Relaxed structures: P6/mmm LaGa2(0001) on Pnma BaCu2Se2(101)

4 cells of LaGa2(0001) on 1 of BaCu2Se2(101), with [11-20] along [010]; the film is strained by −2.5% and −3.2% in the plane and +3.0% along its normal. The learned potential PET-MAD placed the film on the substrate, for up to three pairs of terminations. DFT then relaxed up to 6 Å on each side of the interface, with the rest of the substrate held and the rest of the film rigid, and the same atoms of each slab alone.

The strained slab of P6/mmm LaGa2(0001) alone (24 Ga and 12 La atoms), relaxed in r2SCAN+rVV10:
36
Lattice="4.1754 0 0 0 14.3544 0 0 0 24" pbc="T T F"
La 3.121 3.538 6.403
La 1.034 7.125 6.403
La 3.121 10.716 6.404
La 1.034 14.302 6.403
Ga 1.034 2.342 8.477
Ga 3.122 5.929 8.477
Ga 1.034 9.518 8.48
Ga 3.122 13.108 8.481
Ga 3.122 1.152 8.688
Ga 1.034 4.74 8.692
Ga 3.122 8.328 8.688
Ga 1.034 11.916 8.685
La 3.122 3.544 10.901
La 1.034 7.133 10.902
La 3.122 10.721 10.901
La 1.034 14.309 10.901
Ga 3.12 1.155 13.18
Ga 1.032 2.343 13.179
Ga 1.033 4.744 13.18
Ga 3.12 5.932 13.179
Ga 3.12 8.332 13.18
Ga 1.032 9.52 13.179
Ga 1.033 11.921 13.18
Ga 3.12 13.109 13.179
La 3.127 3.542 15.405
La 1.04 7.13 15.405
La 3.127 10.719 15.405
La 1.04 14.308 15.405
Ga 3.122 1.143 17.448
Ga 1.034 2.334 17.449
Ga 1.034 4.732 17.448
Ga 3.122 5.922 17.449
Ga 3.122 8.321 17.448
Ga 1.034 9.511 17.449
Ga 1.034 11.909 17.448
Ga 3.122 13.1 17.449

The interface (16 Ba, 32 Cu, 24 Ga, 12 La and 32 Se atoms), relaxed in r2SCAN+rVV10:
116
Lattice="4.1754 0 0 0 14.3544 0 0 0 53.76" pbc="T T F"
Se 1.04 11.681 6.542
Se 1.054 5.332 6.876
Cu 3.125 10.805 7.284
Ba 3.13 13.867 7.733
Cu 1.041 3.328 8.031
Cu 3.14 5.089 8.077
Ba 1.041 7.904 8.61
Se 3.129 2.401 8.877
Cu 1.042 11.436 9.103
Se 3.131 10.132 9.576
Se 1.045 13.659 10.282
Se 3.131 6.225 10.529
Cu 3.135 0.751 10.757
Ba 1.043 3.608 11.123
Cu 3.13 8.49 11.496
Cu 1.044 6.862 11.901
Ba 3.131 11.82 12.235
Cu 1.044 0.382 12.518
Se 1.044 9.201 12.709
Se 3.131 1.751 13.017
Se 1.044 5.238 13.805
Cu 3.131 4 14.032
Se 1.044 13.045 14.362
Ba 3.131 7.499 14.761
Cu 1.044 10.483 14.816
Cu 3.131 12.97 15.619
Ba 1.044 1.601 15.674
Se 3.131 10.409 16.073
Cu 1.044 5.1 16.403
Se 3.131 3.861 16.63
Se 1.044 7.348 17.418
Se 3.131 14.252 17.727
Cu 3.131 8.717 17.917
Ba 1.044 11.634 18.2
Cu 3.131 2.238 18.534
Cu 1.044 0.56 19.024
Ba 3.131 5.519 19.358
Cu 1.044 8.435 19.642
Se 1.044 2.9 19.832
Se 3.131 9.804 20.141
Se 1.044 13.291 20.929
Cu 3.131 12.053 21.156
Se 1.044 6.743 21.486
Ba 3.131 1.198 21.884
Cu 1.044 4.182 21.94
Cu 3.131 6.669 22.742
Ba 1.044 9.654 22.798
Se 3.131 4.108 23.197
Cu 1.044 13.153 23.526
Se 3.131 11.915 23.753
Se 1.044 1.047 24.541
Se 3.131 7.951 24.85
Cu 3.131 2.416 25.04
Ba 1.044 5.332 25.324
Cu 3.131 10.291 25.658
Cu 1.044 8.613 26.148
Ba 3.131 13.572 26.482
Cu 1.044 2.134 26.765
Se 1.044 10.953 26.956
Se 3.131 3.503 27.264
Se 1.044 6.99 28.052
Cu 3.131 5.751 28.279
Se 1.044 0.442 28.609
Ba 3.131 9.251 29.008
Cu 1.044 12.235 29.063
Cu 3.131 0.457 29.861
Ba 1.044 3.316 29.982
Se 3.131 12.155 30.292
Cu 1.045 6.932 30.618
Se 3.132 5.611 30.82
Se 1.044 9.192 31.669
Se 3.131 1.696 32.033
Ba 1.044 13.568 32.24
Cu 3.131 10.569 32.341
Cu 3.133 3.994 32.784
Ba 3.134 7.244 33.371
Cu 1.053 1.836 34.093
Se 1.046 4.582 34.102
Cu 1.048 9.496 34.187
Se 3.133 12.098 34.276
La 3.137 2.967 36.009
La 1.048 13.64 36.208
La 1.048 6.627 36.419
La 3.136 10.044 36.435
Ga 3.136 0.566 38.214
Ga 3.136 5.293 38.376
Ga 1.048 1.73 38.504
Ga 1.048 4.112 38.516
Ga 1.048 11.323 38.48
Ga 3.136 7.706 38.632
Ga 3.136 12.528 38.587
Ga 1.048 8.921 38.658
La 3.136 2.903 40.753
La 1.048 6.479 40.788
La 3.136 10.13 40.833
La 1.048 13.741 40.757
Ga 3.135 0.544 43.062
Ga 1.047 1.732 43.061
Ga 1.047 4.133 43.062
Ga 3.135 5.321 43.061
Ga 3.135 7.721 43.062
Ga 1.047 8.909 43.061
Ga 1.047 11.31 43.062
Ga 3.135 12.498 43.061
La 3.142 2.931 45.287
La 1.054 6.519 45.287
La 3.142 10.108 45.287
La 1.054 13.697 45.287
Ga 3.137 0.532 47.331
Ga 1.048 1.723 47.331
Ga 1.049 4.121 47.331
Ga 3.136 5.311 47.331
Ga 3.137 7.709 47.331
Ga 1.048 8.9 47.331
Ga 1.049 11.298 47.331
Ga 3.136 12.489 47.331

The interface (16 Ba, 32 Cu, 24 Ga, 12 La and 32 Se atoms), relaxed in r2SCAN+rVV10:
116
Lattice="4.1754 0 0 0 14.3544 0 0 0 56" pbc="T T F"
Se 1.048 4.596 7.179
Cu 3.134 5.086 8.042
Ba 1.041 7.758 8.153
Se 3.13 10.173 8.786
Cu 1.043 11.342 9.013
Se 1.047 13.693 9.648
Se 3.133 6.285 10.193
Cu 3.135 0.284 10.368
Ba 1.044 3.599 10.377
Cu 3.128 8.693 10.809
Cu 1.044 6.883 11.416
Ba 3.13 11.788 11.709
Cu 1.043 0.345 11.952
Se 1.043 9.238 12.133
Se 3.132 1.825 12.285
Se 1.044 5.238 13.219
Cu 3.131 4 13.446
Se 1.044 13.045 13.776
Ba 3.131 7.499 14.175
Cu 1.044 10.483 14.23
Cu 3.131 12.97 15.032
Ba 1.044 1.601 15.088
Se 3.131 10.409 15.487
Cu 1.044 5.1 15.817
Se 3.131 3.861 16.044
Se 1.044 7.348 16.832
Se 3.131 14.252 17.14
Cu 3.131 8.717 17.331
Ba 1.044 11.634 17.614
Cu 3.131 2.238 17.948
Cu 1.044 0.56 18.438
Ba 3.131 5.519 18.772
Cu 1.044 8.435 19.056
Se 1.044 2.9 19.246
Se 3.131 9.804 19.554
Se 1.044 13.291 20.342
Cu 3.131 12.053 20.57
Se 1.044 6.743 20.899
Ba 3.131 1.198 21.298
Cu 1.044 4.182 21.354
Cu 3.131 6.669 22.156
Ba 1.044 9.654 22.211
Se 3.131 4.108 22.61
Cu 1.044 13.153 22.94
Se 3.131 11.915 23.167
Se 1.044 1.047 23.955
Se 3.131 7.951 24.264
Cu 3.131 2.416 24.454
Ba 1.044 5.332 24.738
Cu 3.131 10.291 25.072
Cu 1.044 8.613 25.562
Ba 3.131 13.572 25.896
Cu 1.044 2.134 26.179
Se 1.044 10.953 26.369
Se 3.131 3.503 26.678
Se 1.044 6.99 27.466
Cu 3.131 5.751 27.693
Se 1.044 0.442 28.023
Ba 3.131 9.251 28.422
Cu 1.044 12.235 28.477
Cu 3.131 0.368 29.28
Ba 1.044 3.352 29.335
Se 3.131 12.161 29.734
Cu 1.044 6.851 30.064
Se 3.131 5.613 30.291
Se 1.044 9.045 31.129
Se 3.132 1.529 31.414
Cu 3.133 10.482 31.634
Ba 1.044 13.264 31.984
Cu 3.132 3.992 32.075
Cu 1.045 2.371 32.37
Ba 3.133 7.284 33.034
Cu 1.046 10.32 33.279
Se 1.045 4.579 33.354
Se 3.133 11.091 34.118
Se 1.045 0.189 34.77
Ba 3.133 2.533 34.943
Cu 3.134 13.384 35.697
Cu 1.046 4.815 35.95
Se 3.134 6.389 36.015
La 3.135 11.005 37.727
La 1.047 0.048 37.781
La 1.046 7.275 37.993
La 3.134 3.961 38.056
Ga 3.135 1.372 39.885
Ga 1.047 12.129 39.922
Ga 3.135 8.591 40.046
Ga 1.047 9.756 40.084
Ga 1.047 2.545 40.214
Ga 1.047 4.97 40.222
Ga 3.135 13.323 40.188
Ga 3.135 6.198 40.279
La 1.047 0.15 42.365
La 3.135 3.747 42.427
La 1.047 7.385 42.437
La 3.135 10.951 42.361
Ga 3.134 1.376 44.677
Ga 1.046 2.564 44.676
Ga 1.046 4.965 44.677
Ga 3.133 6.152 44.676
Ga 3.134 8.553 44.677
Ga 1.046 9.741 44.676
Ga 1.046 12.142 44.677
Ga 3.133 13.33 44.676
La 1.053 0.174 46.902
La 3.14 3.763 46.902
La 1.053 7.351 46.902
La 3.14 10.94 46.902
Ga 3.135 1.364 48.945
Ga 1.047 2.555 48.946
Ga 1.048 4.953 48.945
Ga 3.135 6.143 48.946
Ga 3.135 8.541 48.945
Ga 1.047 9.732 48.946
Ga 1.048 12.13 48.945
Ga 3.135 13.32 48.946
